Relaxed structures from a DFT study of these cases:
- a (111) superlattice of perovskite SrTiO3 and LaAlO3; 3 and 1 cation planes in turn, stress-free
- perovskite LaAlO3; stress-free

They can include metastable forms, forms that only their symmetry keeps from distorting, and reference structures, such as a clean host or a free molecule. Many lattices were held, and may come from another functional. Learned potentials proposed many of the starting structures, and made any amorphous part.

A crystal, started in the perovskite structure (2 Al, 2 La, 24 O, 6 Sr and 6 Ti atoms), relaxed in PBEsol with the lattice free:
40
Lattice="3.8755 -3.8554 -0.0037 3.8648 3.8521 7.7097 -3.8787 -3.8513 7.7163" pbc="T T T"
Ti 1.891 -1.974 1.897
O 3.881 -1.99 1.978
O 1.845 -3.87 2.09
Sr 3.859 -3.867 3.835
O 1.903 -1.74 3.869
Sr 3.872 -0.006 3.862
O 2.004 1.769 3.888
O 2.027 -3.845 5.624
Ti -1.986 -1.972 5.757
O 0.003 -1.988 5.838
Ti 1.911 -1.951 5.769
O 3.889 -1.789 5.793
Ti 1.962 1.952 5.814
O -2.032 -3.868 5.95
O 3.902 1.82 5.882
O 1.903 0.019 6.035
O 1.902 -5.594 7.725
Sr -0.018 -3.865 7.695
O 2.002 -2.084 7.744
Sr -0.005 -0.004 7.722
La 3.874 -0.001 7.713
Sr 7.734 -0.007 7.713
O 5.82 1.725 7.692
O 5.726 -1.697 7.75
O 2.073 0.034 9.44
O -1.85 -3.843 9.484
Ti -1.966 -1.949 9.629
O 3.847 1.994 9.58
O 3.901 -2.033 9.738
Ti 1.961 -1.901 9.671
O 0.012 -1.787 9.653
Al 1.936 1.934 9.651
O 1.901 -3.835 9.891
O 1.849 -1.695 11.61
La -0.003 0.001 11.573
Sr 3.857 -0.005 11.573
O 1.943 1.727 11.552
O 2.071 -3.819 13.296
O 3.845 -1.859 13.437
Al 1.934 -1.919 13.507

A crystal, started in the perovskite structure (2 Al, 2 La, 24 O, 6 Sr and 6 Ti atoms), relaxed in r2SCAN+rVV10 with the lattice free:
40
Lattice="3.8735 -3.8632 -0.0022 3.8676 3.8618 7.7277 -3.8753 -3.8607 7.7309" pbc="T T T"
Sr 3.87 -3.865 0.004
Ti 1.893 -1.975 1.9
O 1.846 -3.883 2.045
O 3.879 -1.994 1.992
Sr -0.004 -3.864 3.871
Sr 3.858 -3.876 3.85
O 1.896 -1.795 3.877
Sr 3.872 -0.002 3.872
O 2.02 1.829 3.894
O 2.021 -3.855 5.685
Ti -1.982 -1.974 5.766
Ti 1.912 -1.954 5.783
O 3.89 -1.802 5.795
Ti 1.965 1.96 5.831
O -2.029 -3.882 5.911
O 0.005 -1.993 5.858
O 3.907 1.835 5.897
O 1.901 0.019 5.989
O 1.895 -5.657 7.742
Sr -0.017 -3.875 7.717
Sr -0.003 -0.001 7.738
La 3.876 0.003 7.738
O 5.831 1.783 7.709
O 2.019 -2.033 7.758
O 5.731 -1.756 7.771
O 2.061 0.039 9.516
O -1.853 -3.854 9.551
Ti -1.962 -1.952 9.649
O 3.847 1.991 9.597
Ti 1.964 -1.902 9.695
O 0.016 -1.801 9.662
Al 1.941 1.94 9.675
O 3.906 -2.027 9.761
O 1.9 -3.843 9.853
O 1.856 -1.755 11.638
La 0.002 0.004 11.604
O 1.957 1.784 11.576
O 2.06 -3.823 13.38
Al 1.94 -1.922 13.539
O 3.846 -1.871 13.462

A crystal, started in the perovskite structure (2 Al, 2 La, 24 O, 6 Sr and 6 Ti atoms), relaxed in LDA with the lattice free:
40
Lattice="3.8456 -3.8154 -0.0035 3.8453 3.822 7.6348 -3.851 -3.8138 7.6335" pbc="T T T"
Sr 3.844 -3.814 0.007
Ti 1.883 -1.948 1.886
O 3.85 -1.92 1.91
O 1.875 -3.832 2.091
Sr -0.004 -3.813 3.825
Sr 3.83 -3.825 3.797
O 1.931 -1.693 3.827
Sr 3.85 0.001 3.825
O 1.932 1.716 3.849
O 1.969 -3.806 5.533
Ti -1.966 -1.948 5.704
O 0.002 -1.919 5.729
Ti 1.903 -1.924 5.717
O 3.861 -1.816 5.782
Ti 1.956 1.941 5.759
O 3.88 1.868 5.756
O -1.973 -3.831 5.909
O 1.942 0.019 6.007
O 1.928 -5.507 7.642
Sr -0.018 -3.824 7.616
Sr 0.002 0.001 7.644
O 5.737 1.69 7.612
O 1.93 -2.099 7.664
O 5.743 -1.658 7.672
La 3.86 0.007 7.65
O 2.009 0.04 9.324
O -1.88 -3.805 9.352
Ti -1.945 -1.924 9.536
O 3.825 1.939 9.526
Ti 1.953 -1.874 9.574
O 3.877 -1.947 9.571
O 0.012 -1.815 9.601
Al 1.931 1.924 9.555
O 1.94 -3.796 9.822
O 1.889 1.691 11.43
O 1.894 -1.657 11.49
La 0.012 0.008 11.468
O 2.007 -3.775 13.139
O 3.822 -1.875 13.341
Al 1.929 -1.891 13.37
